Relaxed structures: Pnnm Pd2B(010) on P-4m2 InGaSb2(112) [zincblende (110)]

4 cells of Pd2B(010) on 1 of InGaSb2(112), with [001] along [1-10]; the film is strained by +0.2% and −4.7% in the plane and +3.9% along its normal. The learned potential PET-MAD placed the film on the substrate, for up to three pairs of terminations. DFT then relaxed up to 6 Å on each side of the interface, with the rest of the substrate held and the rest of the film rigid, and the same atoms of each slab alone.

The interface (20 B, 10 Ga, 10 In, 40 Pd and 20 Sb atoms), relaxed in r2SCAN+rVV10:
100
Lattice="6.2857 0 0 0 8.9621 0 0 0 48" pbc="T T F"
Sb 1.496 8.559 6.898
Sb 1.278 4.318 7.049
In 2.678 1.993 7.74
Ga 2.702 6.405 7.804
Ga 0.04 4.2 9.422
Sb 4.767 6.367 9.427
In 0.081 8.692 9.373
Sb 4.758 2.045 9.583
Sb 1.571 4.149 11.636
Ga 3.143 1.987 11.713
In 3.143 6.468 11.713
Sb 1.571 8.787 11.79
Sb 4.714 1.944 13.876
In 0 4.263 13.953
Sb 4.714 6.583 14.031
Ga 0 8.745 13.953
Sb 1.571 8.702 16.116
In 3.143 2.059 16.193
Ga 3.143 6.54 16.193
Sb 1.571 4.378 16.271
Ga 0 4.336 18.434
Sb 4.714 6.498 18.356
In 0 8.817 18.434
Sb 4.714 2.174 18.511
Sb 1.571 4.294 20.596
Ga 3.143 2.132 20.674
In 3.143 6.613 20.674
Sb 1.571 8.932 20.751
In 6.179 4.277 22.848
Sb 4.605 1.968 22.89
Ga 0.022 8.908 22.904
Sb 4.789 6.723 22.959
Sb 1.811 4.438 24.879
Ga 3.053 6.809 24.945
Sb 1.297 8.764 25.247
In 3.178 1.991 25.368
Ga 0.56 4.209 27.123
Sb 5.143 2.243 27.435
Sb 3.635 6.785 27.595
In 0.361 7.189 27.675
Pd 4.599 0.097 28.793
Pd 4.791 4.702 28.768
Pd 1.349 0.426 29.049
Pd 1.813 4.998 29.028
B 3.252 3.75 29.838
B 0.143 3.909 29.8
B 2.971 8.302 29.789
B 6.151 8.301 29.967
Pd 4.827 2.595 30.484
Pd 1.618 2.731 30.63
Pd 4.58 7.116 30.678
Pd 1.477 7.204 30.732
Pd 3.13 0.499 31.557
Pd 6.256 4.93 31.603
Pd 6.237 0.438 31.71
Pd 3.17 4.877 31.66
B 4.688 1.619 32.438
B 1.557 1.568 32.456
B 1.566 5.991 32.477
B 4.698 6.043 32.503
Pd 3.123 2.654 33.323
Pd 6.268 2.707 33.288
Pd 6.274 7.121 33.337
Pd 3.112 7.171 33.294
Pd 1.549 0.428 34.268
Pd 4.689 0.427 34.261
Pd 1.554 4.903 34.287
Pd 4.688 4.916 34.296
B 3.121 3.8 35.12
B 6.264 3.8 35.12
B 3.121 8.281 35.12
B 6.264 8.281 35.12
Pd 1.551 2.69 35.971
Pd 4.693 2.69 35.971
Pd 1.551 7.171 35.971
Pd 4.693 7.171 35.971
Pd 3.121 0.45 36.93
Pd 6.264 0.45 36.93
Pd 3.121 4.931 36.93
Pd 6.264 4.931 36.93
B 1.549 1.553 37.782
B 4.692 1.553 37.782
B 1.549 6.034 37.782
B 4.692 6.034 37.782
Pd 3.12 2.683 38.594
Pd 6.263 2.683 38.594
Pd 3.12 7.164 38.594
Pd 6.263 7.164 38.594
Pd 1.549 0.443 39.619
Pd 4.691 0.443 39.619
Pd 1.549 4.924 39.619
Pd 4.691 4.924 39.619
B 3.119 3.801 40.454
B 6.262 3.801 40.454
B 3.119 8.282 40.454
B 6.262 8.282 40.454
Pd 1.547 2.693 41.143
Pd 4.69 2.693 41.143
Pd 1.547 7.174 41.143
Pd 4.69 7.174 41.143

The strained slab of Pnnm Pd2B(010) alone (20 B and 40 Pd atoms), relaxed in r2SCAN+rVV10:
60
Lattice="6.2857 0 0 0 8.9621 0 0 0 25.6" pbc="T T F"
Pd 1.536 0.422 6.84
Pd 4.679 0.421 6.837
Pd 1.537 4.902 6.837
Pd 4.679 4.903 6.84
B 3.108 3.754 7.482
B 6.251 3.754 7.482
B 3.108 8.235 7.482
B 6.251 8.235 7.482
Pd 1.537 2.664 8.336
Pd 4.68 2.663 8.334
Pd 1.537 7.144 8.334
Pd 4.679 7.145 8.336
Pd 3.108 0.423 9.312
Pd 6.251 0.422 9.313
Pd 3.108 4.904 9.313
Pd 6.251 4.904 9.312
B 1.537 1.531 10.164
B 4.679 1.531 10.163
B 1.537 6.012 10.163
B 4.68 6.012 10.164
Pd 3.108 2.65 10.982
Pd 6.251 2.65 10.982
Pd 3.108 7.131 10.982
Pd 6.251 7.131 10.982
Pd 1.537 0.399 11.958
Pd 4.68 0.398 11.957
Pd 1.537 4.879 11.957
Pd 4.679 4.88 11.958
B 3.108 3.772 12.795
B 6.251 3.772 12.795
B 3.108 8.253 12.795
B 6.251 8.253 12.795
Pd 1.537 2.662 13.646
Pd 4.68 2.662 13.646
Pd 1.537 7.143 13.646
Pd 4.68 7.143 13.646
Pd 3.108 0.423 14.605
Pd 6.251 0.423 14.605
Pd 3.108 4.904 14.605
Pd 6.251 4.904 14.605
B 1.536 1.525 15.457
B 4.678 1.525 15.457
B 1.536 6.006 15.457
B 4.678 6.006 15.457
Pd 3.107 2.655 16.269
Pd 6.25 2.655 16.269
Pd 3.107 7.136 16.269
Pd 6.25 7.136 16.269
Pd 1.535 0.415 17.294
Pd 4.678 0.415 17.294
Pd 1.535 4.896 17.294
Pd 4.678 4.896 17.294
B 3.106 3.773 18.129
B 6.249 3.773 18.129
B 3.106 8.254 18.129
B 6.249 8.254 18.129
Pd 1.534 2.665 18.818
Pd 4.677 2.665 18.818
Pd 1.534 7.146 18.818
Pd 4.677 7.146 18.818
